Relaxed surfaces of AlTi2V2N3 (P63/mmc)

Miller indices refer to the conventional cell with roughly a = 3.0 Å, c = 22.8 Å. A slab's termination, or an adsorbate's site, needn't be the most stable one. Unless it was free, the lattice is the bulk crystal's, which may come from another functional.

A (0001) slab (4 Al, 12 N, 8 Ti and 8 V atoms), relaxed in r2SCAN with the first 26 atoms held:
32
Lattice="2.9473 0 0 0 5.1016 0 0 0 35.4147" pbc="T T F"
V 1.474 2.523 6.118
V 0 5.074 6.118
N 1.474 0.846 7.148
N 0 3.397 7.148
Ti 0 1.71 8.368
Ti 1.474 4.261 8.368
N 0 0 9.643
N 1.474 2.551 9.643
Ti 1.474 0.847 10.918
Ti 0 3.398 10.918
N 0 1.708 12.111
N 1.474 4.259 12.111
V 0 0.001 13.187
V 1.474 2.551 13.187
Al 1.474 0.872 15.367
Al 0 3.423 15.367
V 0 0.001 17.548
V 1.474 2.551 17.548
N 0 1.708 18.624
N 1.474 4.259 18.624
Ti 1.474 0.847 19.817
Ti 0 3.398 19.817
N 0 0 21.091
N 1.474 2.551 21.091
Ti 0 1.704 22.365
Ti 1.474 4.254 22.365
N 1.474 0.843 23.558
N 0 3.394 23.558
V 0 0.002 24.638
V 1.474 2.553 24.638
Al 0 1.695 26.829
Al 1.474 4.246 26.829

A (0001) slab with Cl added as an adsorbate (8 Al, 1 Cl, 24 N, 16 Ti and 16 V atoms, net moment 0.2 μB), relaxed in r2SCAN with the first 52 atoms held:
65
Lattice="2.9473 5.1016 0 -2.9473 5.1016 0 0 0 35.4147" pbc="T T F"
Al 0 1.695 6.085
Al -1.474 4.246 6.085
Al 1.474 4.246 6.085
Al 0 6.797 6.085
V 0 0.002 8.277
V -1.474 2.553 8.277
V 1.474 2.553 8.277
V 0 5.103 8.277
N 0 3.394 9.356
N -1.474 5.945 9.356
N 1.474 5.945 9.356
N 0 8.495 9.356
Ti 0 1.704 10.55
Ti -1.474 4.254 10.55
Ti 1.474 4.254 10.55
Ti 0 6.805 10.55
N 0 0 11.824
N -1.474 2.551 11.824
N 1.474 2.551 11.824
N 0 5.102 11.824
Ti 0 3.398 13.098
Ti -1.474 5.949 13.098
Ti 1.474 5.949 13.098
Ti 0 8.5 13.098
N 0 1.708 14.291
N -1.474 4.259 14.291
N 1.474 4.259 14.291
N 0 6.809 14.291
V 0 0.001 15.367
V -1.474 2.551 15.367
V 1.474 2.551 15.367
V 0 5.102 15.367
Al 0 3.423 17.548
Al -1.474 5.973 17.548
Al 1.474 5.973 17.548
Al 0 8.524 17.548
V 0 0.001 19.728
V -1.474 2.551 19.728
V 1.474 2.551 19.728
V 0 5.102 19.728
N 0 1.708 20.804
N -1.474 4.259 20.804
N 1.474 4.259 20.804
N 0 6.809 20.804
Ti 0 3.398 21.997
Ti -1.474 5.949 21.997
Ti 1.474 5.949 21.997
Ti 0 8.5 21.997
N 0 0 23.271
N -1.474 2.551 23.271
N 1.474 2.551 23.271
N 0 5.102 23.271
Ti -1.474 4.259 24.528
Ti 0.003 1.708 24.556
Ti 1.474 4.262 24.558
Ti -0.003 6.809 24.556
N 0.002 3.397 25.755
N -1.474 5.935 25.763
N 1.474 5.953 25.788
N -0.001 8.498 25.755
V -1.474 2.573 26.797
V 1.474 2.551 26.776
V -2.934 5.091 26.794
V -0.014 5.091 26.794
Cl -1.474 4.279 28.587

A (0001) slab with Cl added as an adsorbate (8 Al, 1 Cl, 24 N, 16 Ti and 16 V atoms, net moment 0.1 μB), relaxed in r2SCAN with the first 52 atoms held:
65
Lattice="2.9473 5.1016 0 -2.9473 5.1016 0 0 0 35.4147" pbc="T T F"
Al 0 1.695 6.085
Al -1.474 4.246 6.085
Al 1.474 4.246 6.085
Al 0 6.797 6.085
V 0 0.002 8.277
V -1.474 2.553 8.277
V 1.474 2.553 8.277
V 0 5.103 8.277
N 0 3.394 9.356
N -1.474 5.945 9.356
N 1.474 5.945 9.356
N 0 8.495 9.356
Ti 0 1.704 10.55
Ti -1.474 4.254 10.55
Ti 1.474 4.254 10.55
Ti 0 6.805 10.55
N 0 0 11.824
N -1.474 2.551 11.824
N 1.474 2.551 11.824
N 0 5.102 11.824
Ti 0 3.398 13.098
Ti -1.474 5.949 13.098
Ti 1.474 5.949 13.098
Ti 0 8.5 13.098
N 0 1.708 14.291
N -1.474 4.259 14.291
N 1.474 4.259 14.291
N 0 6.809 14.291
V 0 0.001 15.367
V -1.474 2.551 15.367
V 1.474 2.551 15.367
V 0 5.102 15.367
Al 0 3.423 17.548
Al -1.474 5.973 17.548
Al 1.474 5.973 17.548
Al 0 8.524 17.548
V 0 0.001 19.728
V -1.474 2.551 19.728
V 1.474 2.551 19.728
V 0 5.102 19.728
N 0 1.708 20.804
N -1.474 4.259 20.804
N 1.474 4.259 20.804
N 0 6.809 20.804
Ti 0 3.398 21.997
Ti -1.474 5.949 21.997
Ti 1.474 5.949 21.997
Ti 0 8.5 21.997
N 0 0 23.271
N -1.474 2.551 23.271
N 1.474 2.551 23.271
N 0 5.102 23.271
Ti 0 1.701 24.542
Ti -1.485 4.264 24.538
Ti 1.485 4.264 24.538
Ti 0 6.806 24.561
N 0 3.4 25.705
N -1.455 5.947 25.783
N 1.455 5.947 25.783
N 0 8.487 25.784
V -1.436 2.554 26.81
V 1.436 2.554 26.81
V 0 5.027 26.833
V 0 10.197 26.764
Cl 0 3.369 28.619
